Relaxed structures: Fm-3m RbF(100) on F-43m CdS(110)

3 cells of RbF(100) on 2 of CdS(110), with [011] along [1-10]; the film is strained by +4.9% and −1.1% in the plane and −0.6% along its normal. The learned potential PET-MAD placed the film on the substrate, for up to three pairs of terminations. DFT then relaxed up to 6 Å on each side of the interface, with the rest of the substrate held and the rest of the film rigid, and the same atoms of each slab alone.

The interface (22 Cd, 21 F, 21 Rb and 22 S atoms), relaxed in r2SCAN+rVV10:
86
Lattice="4.1451 0 0 0 11.7241 0 0 0 53.76" pbc="T T F"
S 2.08 1.59 6.611
S 2.08 7.452 6.611
Cd 0.007 0.443 7.26
Cd 0.007 6.305 7.26
Cd 2.078 2.964 8.708
Cd 2.078 8.827 8.708
S 0.005 4.418 8.877
S 0.005 10.28 8.877
S 2.076 1.511 10.849
S 2.076 7.373 10.849
Cd 0.003 0.048 10.943
Cd 0.003 5.91 10.943
Cd 2.072 2.931 12.953
S 0 4.396 12.953
Cd 2.072 8.793 12.953
S 0 10.258 12.953
Cd 0 0 15.026
S 2.072 1.466 15.026
Cd 0 5.862 15.026
S 2.072 7.327 15.026
Cd 2.072 2.931 17.098
S 0 4.396 17.098
Cd 2.072 8.793 17.098
S 0 10.258 17.098
Cd 0 0 19.171
S 2.072 1.466 19.171
Cd 0 5.862 19.171
S 2.072 7.327 19.171
Cd 2.072 2.931 21.243
S 0 4.396 21.243
Cd 2.072 8.793 21.243
S 0 10.258 21.243
Cd 0 0.068 23.233
S 2.072 7.27 23.261
S 2.073 1.532 23.361
Cd 0 5.809 23.366
S 0 10.208 25.223
Cd 2.072 8.725 25.331
Cd 2.073 3.016 25.458
S 0.001 4.457 25.533
Cd 0.005 0.346 26.822
S 2.077 1.476 27.502
Cd 0.002 6.123 27.513
S 2.074 7.49 27.46
F 0.007 5.447 29.67
Rb 2.087 3.411 30.226
Rb 2.096 11.343 30.437
F 0.017 1.573 30.607
Rb 2.109 7.586 30.559
F 0.03 9.409 30.671
Rb 0.031 1.582 33.249
F 2.099 3.613 33.16
Rb 0.026 5.461 33.236
F 2.101 7.363 33.284
Rb 0.03 9.439 33.314
F 2.102 11.352 33.275
F 0.029 1.56 36.035
Rb 2.101 3.514 36.035
F 0.029 5.468 36.035
Rb 2.101 7.422 36.035
F 0.029 9.376 36.035
Rb 2.101 11.33 36.035
Rb 0.029 1.56 38.812
F 2.101 3.514 38.812
Rb 0.029 5.468 38.812
F 2.101 7.422 38.812
Rb 0.029 9.376 38.812
F 2.101 11.33 38.812
F 0.029 1.56 41.59
Rb 2.101 3.514 41.59
F 0.029 5.468 41.59
Rb 2.101 7.422 41.59
F 0.029 9.376 41.59
Rb 2.101 11.33 41.59
Rb 0.038 1.569 44.365
F 2.098 3.518 44.395
Rb 0.038 5.477 44.365
F 2.098 7.426 44.395
Rb 0.038 9.385 44.365
F 2.098 11.334 44.395
F 0.028 1.559 47.098
Rb 2.101 3.515 47.148
F 0.028 5.467 47.098
Rb 2.101 7.423 47.148
F 0.028 9.375 47.098
Rb 2.101 11.331 47.148

The strained slab of Fm-3m RbF(100) alone (21 F and 21 Rb atoms), relaxed in r2SCAN+rVV10:
42
Lattice="4.1451 0 0 0 11.7241 0 0 0 30.24" pbc="T T F"
F 0.03 1.549 6.834
Rb 2.103 3.502 6.783
F 0.03 5.457 6.834
Rb 2.103 7.41 6.783
F 0.03 9.365 6.834
Rb 2.103 11.318 6.783
F 2.102 3.503 9.542
F 2.102 7.411 9.542
F 2.102 11.319 9.542
Rb 0.031 1.547 9.571
Rb 0.031 5.455 9.571
Rb 0.031 9.363 9.571
F 0.031 1.546 12.344
Rb 2.104 3.5 12.344
F 0.031 5.454 12.344
Rb 2.104 7.408 12.344
F 0.031 9.362 12.344
Rb 2.104 11.316 12.344
Rb 0.031 1.546 15.122
F 2.104 3.5 15.122
Rb 0.031 5.454 15.122
F 2.104 7.408 15.122
Rb 0.031 9.362 15.122
F 2.104 11.316 15.122
F 0.031 1.546 17.899
Rb 2.104 3.5 17.899
F 0.031 5.454 17.899
Rb 2.104 7.408 17.899
F 0.031 9.362 17.899
Rb 2.104 11.316 17.899
Rb 0.041 1.555 20.675
F 2.101 3.504 20.704
Rb 0.041 5.463 20.675
F 2.101 7.412 20.704
Rb 0.041 9.371 20.675
F 2.101 11.32 20.704
F 0.03 1.546 23.407
F 0.03 5.454 23.407
F 0.03 9.362 23.407
Rb 2.103 3.501 23.457
Rb 2.103 7.409 23.457
Rb 2.103 11.317 23.457
